Relaxed structures from a DFT study of these cases:
- a 2-atom W cluster on Pt(111)
- a single W adatom on Pt(111)
- a 3-atom W cluster on Pt(111)
- a 4-atom W cluster on Pt(111)
- a 5-atom W cluster on Pt(111)
- a 6-atom W cluster on Pt(111)

They can include metastable forms and reference structures, such as a clean host or a free molecule. Learned potentials proposed many of the starting structures, and made any amorphous part.

A slab (Pt64W5), relaxed in PBEsol with the first 32 atoms held:
69
Lattice="11.0829 0 0 5.5415 9.5981 0 0 0 25.2529" pbc="T T F"
Pt 1.386 0.799 1.996
Pt 4.156 0.799 1.996
Pt 6.927 0.799 1.996
Pt 9.698 0.799 1.996
Pt 2.771 3.199 1.996
Pt 5.542 3.199 1.996
Pt 8.312 3.199 1.996
Pt 11.083 3.199 1.996
Pt 4.156 5.599 1.996
Pt 6.927 5.599 1.996
Pt 9.698 5.599 1.996
Pt 12.469 5.599 1.996
Pt 5.542 7.998 1.996
Pt 8.312 7.998 1.996
Pt 11.083 7.998 1.996
Pt 13.853 7.998 1.996
Pt 2.771 1.6 4.258
Pt 5.542 1.6 4.258
Pt 8.312 1.6 4.258
Pt 11.083 1.6 4.258
Pt 4.156 4 4.258
Pt 6.927 4 4.258
Pt 9.698 4 4.258
Pt 12.469 4 4.258
Pt 5.542 6.399 4.258
Pt 8.312 6.399 4.258
Pt 11.083 6.399 4.258
Pt 13.853 6.399 4.258
Pt 6.927 8.799 4.258
Pt 9.698 8.799 4.258
Pt 12.469 8.799 4.258
Pt 15.239 8.799 4.258
Pt 8.334 0.03 6.543
Pt 11.064 0.03 6.543
Pt 1.397 2.393 6.5
Pt 4.157 2.38 6.488
Pt 6.917 2.393 6.501
Pt 9.699 2.406 6.527
Pt 2.779 4.803 6.491
Pt 5.536 4.803 6.491
Pt 8.296 4.81 6.505
Pt 11.102 4.81 6.505
Pt 6.925 7.226 6.527
Pt 9.699 7.224 6.514
Pt 12.473 7.226 6.527
Pt 15.24 7.217 6.507
Pt 8.308 9.579 6.527
Pt 11.09 9.579 6.527
Pt 9.701 5.602 8.693
Pt 1.43 0.78 8.813
Pt 4.159 0.808 8.802
Pt 6.889 0.78 8.813
Pt 8.185 3.134 8.778
Pt 11.215 3.134 8.778
Pt 2.823 3.203 8.782
Pt 5.495 3.203 8.782
Pt 4.159 5.638 8.793
Pt 6.787 5.666 8.805
Pt 12.614 5.667 8.806
Pt 5.517 8.07 8.815
Pt 13.886 8.07 8.815
Pt 9.701 0.856 9.04
Pt 8.275 8.035 8.952
Pt 11.128 8.035 8.952
W 9.7 2.919 10.783
W 8.225 4.993 10.771
W 11.176 4.992 10.771
W 9.701 7.019 10.875
W 9.7 5.06 12.699

A slab (Pt64W6, net moment 0.6 μB), relaxed in r2SCAN+rVV10 with the first 32 atoms held:
70
Lattice="11.1036 0 0 5.5518 9.616 0 0 0 25.3" pbc="T T F"
Pt 1.388 0.801 2
Pt 4.164 0.801 2
Pt 6.94 0.801 2
Pt 9.716 0.801 2
Pt 2.776 3.205 2
Pt 5.552 3.205 2
Pt 8.328 3.205 2
Pt 11.104 3.205 2
Pt 4.164 5.609 2
Pt 6.94 5.609 2
Pt 9.716 5.609 2
Pt 12.492 5.609 2
Pt 5.552 8.013 2
Pt 8.328 8.013 2
Pt 11.104 8.013 2
Pt 13.879 8.013 2
Pt 2.776 1.603 4.266
Pt 5.552 1.603 4.266
Pt 8.328 1.603 4.266
Pt 11.104 1.603 4.266
Pt 4.164 4.007 4.266
Pt 6.94 4.007 4.266
Pt 9.716 4.007 4.266
Pt 12.492 4.007 4.266
Pt 5.552 6.411 4.266
Pt 8.328 6.411 4.266
Pt 11.104 6.411 4.266
Pt 13.879 6.411 4.266
Pt 6.94 8.815 4.266
Pt 9.716 8.815 4.266
Pt 12.492 8.815 4.266
Pt 15.267 8.815 4.266
Pt 1.42 2.418 6.535
Pt 4.159 2.396 6.531
Pt 6.958 2.415 6.498
Pt 9.739 2.406 6.539
Pt 5.561 4.845 6.525
Pt 8.332 4.832 6.538
Pt 11.121 4.82 6.516
Pt 9.741 7.226 6.532
Pt 5.566 9.6 6.539
Pt 8.34 9.608 6.522
Pt 11.102 9.608 6.534
Pt 13.911 9.601 6.52
Pt 2.811 4.808 6.588
Pt 4.175 7.196 6.58
Pt 6.935 7.211 6.559
Pt 12.51 7.215 6.568
Pt 6.964 0.798 8.722
Pt 5.572 3.253 8.692
Pt 1.419 0.791 8.812
Pt 11.171 3.248 8.836
Pt 9.761 5.655 8.838
Pt 8.321 7.995 8.841
Pt 4.087 0.746 8.912
Pt 9.817 0.861 8.873
Pt 8.431 3.302 8.859
Pt 12.485 5.587 8.853
Pt 13.877 7.934 8.888
Pt 2.753 3.186 8.973
Pt 4.195 5.636 9.048
Pt 6.99 5.661 9.019
Pt 5.597 8.004 9.02
Pt 11.071 7.987 8.98
W 5.447 1.576 10.845
W 15.035 8.956 10.846
W 8.264 1.62 10.857
W 6.799 3.838 10.914
W 4.386 3.867 10.887
W 12.535 9.063 10.91

A slab (Pt64W6, net moment 3.3 μB), relaxed in r2SCAN+rVV10 with the first 32 atoms held:
70
Lattice="11.1036 0 0 5.5518 9.616 0 0 0 25.3" pbc="T T F"
Pt 1.388 0.801 2
Pt 4.164 0.801 2
Pt 6.94 0.801 2
Pt 9.716 0.801 2
Pt 2.776 3.205 2
Pt 5.552 3.205 2
Pt 8.328 3.205 2
Pt 11.104 3.205 2
Pt 4.164 5.609 2
Pt 6.94 5.609 2
Pt 9.716 5.609 2
Pt 12.492 5.609 2
Pt 5.552 8.013 2
Pt 8.328 8.013 2
Pt 11.104 8.013 2
Pt 13.879 8.013 2
Pt 2.776 1.603 4.266
Pt 5.552 1.603 4.266
Pt 8.328 1.603 4.266
Pt 11.104 1.603 4.266
Pt 4.164 4.007 4.266
Pt 6.94 4.007 4.266
Pt 9.716 4.007 4.266
Pt 12.492 4.007 4.266
Pt 5.552 6.411 4.266
Pt 8.328 6.411 4.266
Pt 11.104 6.411 4.266
Pt 13.879 6.411 4.266
Pt 6.94 8.815 4.266
Pt 9.716 8.815 4.266
Pt 12.492 8.815 4.266
Pt 15.267 8.815 4.266
Pt 4.114 2.382 6.534
Pt 6.893 2.387 6.529
Pt 9.73 2.382 6.505
Pt 12.481 2.397 6.54
Pt 5.505 4.803 6.511
Pt 8.304 4.799 6.51
Pt 13.842 4.798 6.543
Pt 6.903 7.227 6.535
Pt 12.468 7.209 6.536
Pt 8.297 9.574 6.536
Pt 11.097 9.613 6.544
Pt 16.612 9.601 6.549
Pt 8.303 0.015 6.577
Pt 11.076 4.799 6.551
Pt 9.685 7.203 6.563
Pt 15.234 7.218 6.556
Pt 8.319 3.126 8.701
Pt 6.879 5.615 8.728
Pt 4.093 0.723 8.829
Pt 1.377 0.787 8.831
Pt 5.404 3.121 8.832
Pt 4.018 5.646 8.829
Pt 11.158 3.189 8.945
Pt 9.727 5.641 8.887
Pt 12.425 5.631 8.867
Pt 11.078 8.027 8.855
Pt 13.807 8.024 8.871
Pt 6.869 0.756 9.002
Pt 9.738 0.776 8.975
Pt 2.712 3.179 8.995
Pt 8.292 8 9.028
Pt 5.498 8.076 8.973
W 6.882 3.902 10.833
W 8.441 1.793 10.906
W 9.632 3.848 10.89
W 4.347 4.246 10.888
W 8.13 6.076 10.946
W 5.608 6.358 10.889

A slab (Pt64W6), relaxed in r2SCAN+rVV10 with the first 32 atoms held:
70
Lattice="11.1036 0 0 5.5518 9.616 0 0 0 25.3" pbc="T T F"
Pt 1.388 0.801 2
Pt 4.164 0.801 2
Pt 6.94 0.801 2
Pt 9.716 0.801 2
Pt 2.776 3.205 2
Pt 5.552 3.205 2
Pt 8.328 3.205 2
Pt 11.104 3.205 2
Pt 4.164 5.609 2
Pt 6.94 5.609 2
Pt 9.716 5.609 2
Pt 12.492 5.609 2
Pt 5.552 8.013 2
Pt 8.328 8.013 2
Pt 11.104 8.013 2
Pt 13.879 8.013 2
Pt 2.776 1.603 4.266
Pt 5.552 1.603 4.266
Pt 8.328 1.603 4.266
Pt 11.104 1.603 4.266
Pt 4.164 4.007 4.266
Pt 6.94 4.007 4.266
Pt 9.716 4.007 4.266
Pt 12.492 4.007 4.266
Pt 5.552 6.411 4.266
Pt 8.328 6.411 4.266
Pt 11.104 6.411 4.266
Pt 13.879 6.411 4.266
Pt 6.94 8.815 4.266
Pt 9.716 8.815 4.266
Pt 12.492 8.815 4.266
Pt 15.267 8.815 4.266
Pt 0.016 0.01 6.445
Pt 5.55 0.029 6.544
Pt 9.687 2.444 6.512
Pt 12.508 2.447 6.512
Pt 2.799 4.793 6.544
Pt 11.102 4.824 6.528
Pt 6.959 7.168 6.512
Pt 9.728 7.203 6.528
Pt 12.497 7.216 6.529
Pt 15.241 7.197 6.525
Pt 8.373 9.61 6.512
Pt 13.853 9.601 6.525
Pt 4.189 2.419 6.591
Pt 6.959 2.426 6.589
Pt 5.58 4.814 6.589
Pt 8.306 4.796 6.619
Pt 1.412 0.816 8.668
Pt 9.726 0.823 8.666
Pt 5.575 8.013 8.667
Pt 11.07 3.295 8.848
Pt 12.504 5.635 8.828
Pt 8.388 7.94 8.848
Pt 11.132 8.013 8.828
Pt 6.935 0.828 8.864
Pt 5.597 3.232 8.911
Pt 4.184 5.593 8.864
Pt 9.716 5.61 8.855
Pt 4.235 0.816 8.975
Pt 2.823 3.261 8.975
Pt 13.83 7.985 8.979
Pt 8.336 3.214 9.161
Pt 6.95 5.614 9.161
W 2.548 0.051 10.856
W 1.317 2.183 10.856
W 15.334 8.852 10.872
W 9.96 1.748 10.952
W 6.495 7.753 10.952
W 0.468 0.273 12.405

A slab (Pt64W6), relaxed in r2SCAN+rVV10 with the first 32 atoms held:
70
Lattice="11.1036 0 0 5.5518 9.616 0 0 0 25.3" pbc="T T F"
Pt 1.388 0.801 2
Pt 4.164 0.801 2
Pt 6.94 0.801 2
Pt 9.716 0.801 2
Pt 2.776 3.205 2
Pt 5.552 3.205 2
Pt 8.328 3.205 2
Pt 11.104 3.205 2
Pt 4.164 5.609 2
Pt 6.94 5.609 2
Pt 9.716 5.609 2
Pt 12.492 5.609 2
Pt 5.552 8.013 2
Pt 8.328 8.013 2
Pt 11.104 8.013 2
Pt 13.879 8.013 2
Pt 2.776 1.603 4.266
Pt 5.552 1.603 4.266
Pt 8.328 1.603 4.266
Pt 11.104 1.603 4.266
Pt 4.164 4.007 4.266
Pt 6.94 4.007 4.266
Pt 9.716 4.007 4.266
Pt 12.492 4.007 4.266
Pt 5.552 6.411 4.266
Pt 8.328 6.411 4.266
Pt 11.104 6.411 4.266
Pt 13.879 6.411 4.266
Pt 6.94 8.815 4.266
Pt 9.716 8.815 4.266
Pt 12.492 8.815 4.266
Pt 15.267 8.815 4.266
Pt 8.302 0.014 6.487
Pt 4.159 2.406 6.533
Pt 9.742 2.446 6.528
Pt 4.183 7.182 6.474
Pt 6.995 7.18 6.523
Pt 12.468 7.168 6.528
Pt 5.587 9.613 6.474
Pt 6.949 2.399 6.55
Pt 12.487 2.417 6.561
Pt 5.572 4.798 6.558
Pt 8.34 4.811 6.552
Pt 11.129 4.793 6.607
Pt 13.865 4.806 6.561
Pt 9.719 7.199 6.552
Pt 8.346 9.602 6.558
Pt 11.113 9.61 6.55
Pt 9.738 0.817 8.66
Pt 5.586 7.992 8.69
Pt 13.877 7.985 8.661
Pt 4.189 0.804 8.853
Pt 1.457 0.865 8.876
Pt 2.78 3.202 8.86
Pt 5.561 3.179 8.853
Pt 8.337 3.233 8.851
Pt 4.142 5.515 8.875
Pt 9.759 5.583 8.867
Pt 11.083 7.989 8.851
Pt 6.876 0.837 8.969
Pt 6.966 5.558 8.997
Pt 8.383 8.014 8.997
Pt 11.123 3.193 9.141
Pt 12.511 5.597 9.141
W 13.949 9.574 10.835
W 5.478 6.633 10.888
W 6.708 8.765 10.889
W 10.647 1.06 10.964
W 14.121 7.075 10.965
W 15.725 8.549 12.424

A slab (Pt64W6), relaxed in r2SCAN+rVV10 with the first 32 atoms held:
70
Lattice="11.1036 0 0 5.5518 9.616 0 0 0 25.3" pbc="T T F"
Pt 1.388 0.801 2
Pt 4.164 0.801 2
Pt 6.94 0.801 2
Pt 9.716 0.801 2
Pt 2.776 3.205 2
Pt 5.552 3.205 2
Pt 8.328 3.205 2
Pt 11.104 3.205 2
Pt 4.164 5.609 2
Pt 6.94 5.609 2
Pt 9.716 5.609 2
Pt 12.492 5.609 2
Pt 5.552 8.013 2
Pt 8.328 8.013 2
Pt 11.104 8.013 2
Pt 13.879 8.013 2
Pt 2.776 1.603 4.266
Pt 5.552 1.603 4.266
Pt 8.328 1.603 4.266
Pt 11.104 1.603 4.266
Pt 4.164 4.007 4.266
Pt 6.94 4.007 4.266
Pt 9.716 4.007 4.266
Pt 12.492 4.007 4.266
Pt 5.552 6.411 4.266
Pt 8.328 6.411 4.266
Pt 11.104 6.411 4.266
Pt 13.879 6.411 4.266
Pt 6.94 8.815 4.266
Pt 9.716 8.815 4.266
Pt 12.492 8.815 4.266
Pt 15.267 8.815 4.266
Pt 5.574 0.041 6.536
Pt 6.977 2.381 6.542
Pt 9.789 2.395 6.539
Pt 2.833 4.779 6.519
Pt 5.58 4.777 6.549
Pt 8.338 4.799 6.514
Pt 11.091 4.802 6.488
Pt 6.924 7.227 6.527
Pt 9.693 7.217 6.51
Pt 12.521 7.256 6.468
Pt 0.059 0.013 6.575
Pt 2.803 0.042 6.563
Pt 1.46 2.441 6.62
Pt 4.182 2.416 6.6
Pt 4.204 7.192 6.577
Pt 13.971 9.599 6.62
W 9.911 0.96 8.633
Pt 12.471 5.595 8.578
W 13.851 7.872 8.723
Pt 11.047 8.018 8.734
Pt 8.451 3.167 8.843
Pt 6.993 5.589 8.789
Pt 8.247 8.035 8.78
Pt 7.285 0.733 8.919
Pt 4.145 0.784 8.87
Pt 5.67 3.131 8.861
Pt 4.341 5.596 8.9
Pt 9.658 5.585 8.858
Pt 1.364 0.82 8.965
Pt 11.151 3.173 8.977
Pt 5.468 8.155 9.026
Pt 2.852 3.228 9.127
W 13.629 5.368 10.783
Pt 5.725 1.197 10.935
Pt 11.23 6.306 10.897
W 12.391 8.571 10.859
W 14.928 7.45 10.971
W 13.142 7.013 12.631

A slab (Pt64W6, net moment 0.4 μB), relaxed in RPBE with the first 32 atoms held:
70
Lattice="11.2939 0 0 5.6469 9.7808 0 0 0 25.7336" pbc="T T F"
Pt 1.412 0.815 2.034
Pt 4.235 0.815 2.034
Pt 7.059 0.815 2.034
Pt 9.883 0.815 2.034
Pt 2.824 3.26 2.034
Pt 5.647 3.26 2.034
Pt 8.471 3.26 2.034
Pt 11.294 3.26 2.034
Pt 4.235 5.705 2.034
Pt 7.059 5.705 2.034
Pt 9.883 5.705 2.034
Pt 12.706 5.705 2.034
Pt 5.647 8.15 2.034
Pt 8.471 8.15 2.034
Pt 11.294 8.15 2.034
Pt 14.117 8.15 2.034
Pt 2.824 1.631 4.339
Pt 5.647 1.631 4.339
Pt 8.471 1.631 4.339
Pt 11.294 1.631 4.339
Pt 4.235 4.076 4.339
Pt 7.059 4.076 4.339
Pt 9.883 4.076 4.339
Pt 12.706 4.076 4.339
Pt 5.647 6.521 4.339
Pt 8.471 6.521 4.339
Pt 11.294 6.521 4.339
Pt 14.117 6.521 4.339
Pt 7.059 8.966 4.339
Pt 9.883 8.966 4.339
Pt 12.706 8.966 4.339
Pt 15.529 8.966 4.339
Pt 4.231 2.434 6.64
Pt 1.446 2.458 6.64
Pt 7.075 2.454 6.606
Pt 5.657 4.925 6.63
Pt 8.471 4.914 6.648
Pt 11.31 4.903 6.619
Pt 9.905 7.351 6.639
Pt 5.656 9.763 6.649
Pt 8.481 9.77 6.627
Pt 11.292 9.772 6.642
Pt 14.149 9.764 6.629
Pt 9.901 2.446 6.651
Pt 2.862 4.889 6.695
Pt 4.246 7.318 6.694
Pt 7.048 7.332 6.672
Pt 12.725 7.342 6.678
Pt 5.68 3.311 8.832
Pt 1.444 0.801 8.947
Pt 7.09 0.811 8.861
Pt 9.989 0.881 9.038
Pt 11.369 3.303 8.964
Pt 8.586 3.364 9.022
Pt 12.7 5.682 8.985
Pt 9.93 5.756 8.974
Pt 8.458 8.13 8.983
Pt 4.154 0.75 9.067
Pt 2.806 3.237 9.13
Pt 11.265 8.123 9.136
Pt 14.121 8.058 9.052
Pt 4.277 5.723 9.207
Pt 7.112 5.76 9.188
Pt 5.685 8.147 9.194
W 5.557 1.599 10.993
W 8.383 1.648 11.03
W 15.265 9.125 11.03
W 4.477 3.914 11.051
W 6.91 3.898 11.093
W 12.753 9.228 11.086

A slab (Pt64W6), relaxed in PBEsol with the first 32 atoms held:
70
Lattice="11.0829 0 0 5.5415 9.5981 0 0 0 25.2529" pbc="T T F"
Pt 1.386 0.799 1.996
Pt 4.156 0.799 1.996
Pt 6.927 0.799 1.996
Pt 9.698 0.799 1.996
Pt 2.771 3.199 1.996
Pt 5.542 3.199 1.996
Pt 8.312 3.199 1.996
Pt 11.083 3.199 1.996
Pt 4.156 5.599 1.996
Pt 6.927 5.599 1.996
Pt 9.698 5.599 1.996
Pt 12.469 5.599 1.996
Pt 5.542 7.998 1.996
Pt 8.312 7.998 1.996
Pt 11.083 7.998 1.996
Pt 13.853 7.998 1.996
Pt 2.771 1.6 4.258
Pt 5.542 1.6 4.258
Pt 8.312 1.6 4.258
Pt 11.083 1.6 4.258
Pt 4.156 4 4.258
Pt 6.927 4 4.258
Pt 9.698 4 4.258
Pt 12.469 4 4.258
Pt 5.542 6.399 4.258
Pt 8.312 6.399 4.258
Pt 11.083 6.399 4.258
Pt 13.853 6.399 4.258
Pt 6.927 8.799 4.258
Pt 9.698 8.799 4.258
Pt 12.469 8.799 4.258
Pt 15.239 8.799 4.258
Pt 1.415 2.413 6.519
Pt 4.15 2.39 6.515
Pt 6.944 2.409 6.481
Pt 9.719 2.403 6.523
Pt 5.55 4.831 6.508
Pt 8.316 4.822 6.521
Pt 11.099 4.81 6.501
Pt 6.92 7.197 6.54
Pt 9.718 7.211 6.514
Pt 12.483 7.202 6.548
Pt 5.552 9.585 6.522
Pt 8.321 9.59 6.504
Pt 11.08 9.589 6.519
Pt 13.884 9.583 6.506
Pt 2.803 4.798 6.567
Pt 4.167 7.183 6.561
Pt 6.964 0.8 8.698
Pt 5.575 3.235 8.668
Pt 1.417 0.793 8.782
Pt 11.153 3.241 8.804
Pt 8.421 3.296 8.836
Pt 9.745 5.643 8.805
Pt 12.467 5.579 8.822
Pt 8.306 7.984 8.806
Pt 4.083 0.741 8.881
Pt 9.798 0.862 8.855
Pt 2.755 3.179 8.94
Pt 13.857 7.915 8.859
Pt 11.054 7.972 8.938
Pt 4.199 5.618 8.998
Pt 6.975 5.654 8.975
Pt 5.581 7.999 8.977
W 5.46 1.562 10.802
W 8.241 1.627 10.838
W 4.382 3.857 10.845
W 14.991 8.94 10.828
W 6.794 3.849 10.885
W 12.509 9.033 10.884

A slab (Pt64W6), relaxed in RPBE with the first 32 atoms held:
70
Lattice="11.2939 0 0 5.6469 9.7808 0 0 0 25.7336" pbc="T T F"
Pt 1.412 0.815 2.034
Pt 4.235 0.815 2.034
Pt 7.059 0.815 2.034
Pt 9.883 0.815 2.034
Pt 2.824 3.26 2.034
Pt 5.647 3.26 2.034
Pt 8.471 3.26 2.034
Pt 11.294 3.26 2.034
Pt 4.235 5.705 2.034
Pt 7.059 5.705 2.034
Pt 9.883 5.705 2.034
Pt 12.706 5.705 2.034
Pt 5.647 8.15 2.034
Pt 8.471 8.15 2.034
Pt 11.294 8.15 2.034
Pt 14.117 8.15 2.034
Pt 2.824 1.631 4.339
Pt 5.647 1.631 4.339
Pt 8.471 1.631 4.339
Pt 11.294 1.631 4.339
Pt 4.235 4.076 4.339
Pt 7.059 4.076 4.339
Pt 9.883 4.076 4.339
Pt 12.706 4.076 4.339
Pt 5.647 6.521 4.339
Pt 8.471 6.521 4.339
Pt 11.294 6.521 4.339
Pt 14.117 6.521 4.339
Pt 7.059 8.966 4.339
Pt 9.883 8.966 4.339
Pt 12.706 8.966 4.339
Pt 15.529 8.966 4.339
Pt 8.448 0.014 6.597
Pt 4.23 2.449 6.638
Pt 9.908 2.486 6.637
Pt 4.254 7.307 6.583
Pt 7.11 7.307 6.629
Pt 12.684 7.294 6.637
Pt 5.682 9.779 6.583
Pt 7.069 2.44 6.657
Pt 12.699 2.459 6.671
Pt 5.666 4.885 6.669
Pt 8.482 4.897 6.659
Pt 11.318 4.878 6.715
Pt 14.102 4.891 6.671
Pt 9.882 7.324 6.659
Pt 8.485 9.768 6.669
Pt 11.304 9.775 6.657
Pt 9.905 0.838 8.809
Pt 5.684 8.13 8.838
Pt 14.11 8.12 8.809
Pt 4.266 0.821 8.993
Pt 1.484 0.884 9.037
Pt 5.657 3.231 8.993
Pt 2.827 3.259 9.002
Pt 8.478 3.297 8.992
Pt 4.213 5.609 9.037
Pt 9.927 5.68 9.011
Pt 11.267 8.127 8.992
Pt 6.998 0.851 9.125
Pt 7.078 5.655 9.156
Pt 8.524 8.16 9.155
Pt 11.314 3.244 9.303
Pt 12.73 5.697 9.302
W 14.202 9.732 11.002
W 10.826 1.059 11.146
W 5.571 6.761 11.064
W 14.378 7.212 11.146
W 6.813 8.913 11.063
W 15.997 8.695 12.62

A slab (Pt64W6), relaxed in PBEsol with the first 32 atoms held:
70
Lattice="11.0829 0 0 5.5415 9.5981 0 0 0 25.2529" pbc="T T F"
Pt 1.386 0.799 1.996
Pt 4.156 0.799 1.996
Pt 6.927 0.799 1.996
Pt 9.698 0.799 1.996
Pt 2.771 3.199 1.996
Pt 5.542 3.199 1.996
Pt 8.312 3.199 1.996
Pt 11.083 3.199 1.996
Pt 4.156 5.599 1.996
Pt 6.927 5.599 1.996
Pt 9.698 5.599 1.996
Pt 12.469 5.599 1.996
Pt 5.542 7.998 1.996
Pt 8.312 7.998 1.996
Pt 11.083 7.998 1.996
Pt 13.853 7.998 1.996
Pt 2.771 1.6 4.258
Pt 5.542 1.6 4.258
Pt 8.312 1.6 4.258
Pt 11.083 1.6 4.258
Pt 4.156 4 4.258
Pt 6.927 4 4.258
Pt 9.698 4 4.258
Pt 12.469 4 4.258
Pt 5.542 6.399 4.258
Pt 8.312 6.399 4.258
Pt 11.083 6.399 4.258
Pt 13.853 6.399 4.258
Pt 6.927 8.799 4.258
Pt 9.698 8.799 4.258
Pt 12.469 8.799 4.258
Pt 15.239 8.799 4.258
Pt 8.291 0.013 6.474
Pt 4.156 2.4 6.516
Pt 6.937 2.395 6.532
Pt 9.723 2.436 6.51
Pt 12.466 2.409 6.543
Pt 5.561 4.791 6.542
Pt 8.325 4.802 6.531
Pt 13.845 4.796 6.543
Pt 4.177 7.17 6.461
Pt 6.978 7.169 6.507
Pt 9.702 7.187 6.532
Pt 12.45 7.16 6.511
Pt 5.577 9.595 6.461
Pt 8.329 9.586 6.542
Pt 11.093 9.592 6.532
Pt 11.108 4.785 6.581
Pt 9.721 0.818 8.644
Pt 13.85 7.969 8.644
Pt 5.573 7.98 8.674
Pt 4.185 0.803 8.822
Pt 2.781 3.194 8.824
Pt 5.553 3.174 8.822
Pt 8.323 3.226 8.821
Pt 9.735 5.578 8.83
Pt 11.066 7.976 8.821
Pt 6.87 0.833 8.926
Pt 1.454 0.859 8.855
Pt 4.139 5.51 8.855
Pt 6.954 5.551 8.951
Pt 8.368 7.999 8.952
Pt 11.106 3.189 9.064
Pt 12.489 5.584 9.064
W 13.927 9.556 10.805
W 10.637 1.055 10.94
W 5.481 6.614 10.863
W 14.102 7.057 10.94
W 6.71 8.743 10.863
W 15.7 8.532 12.389
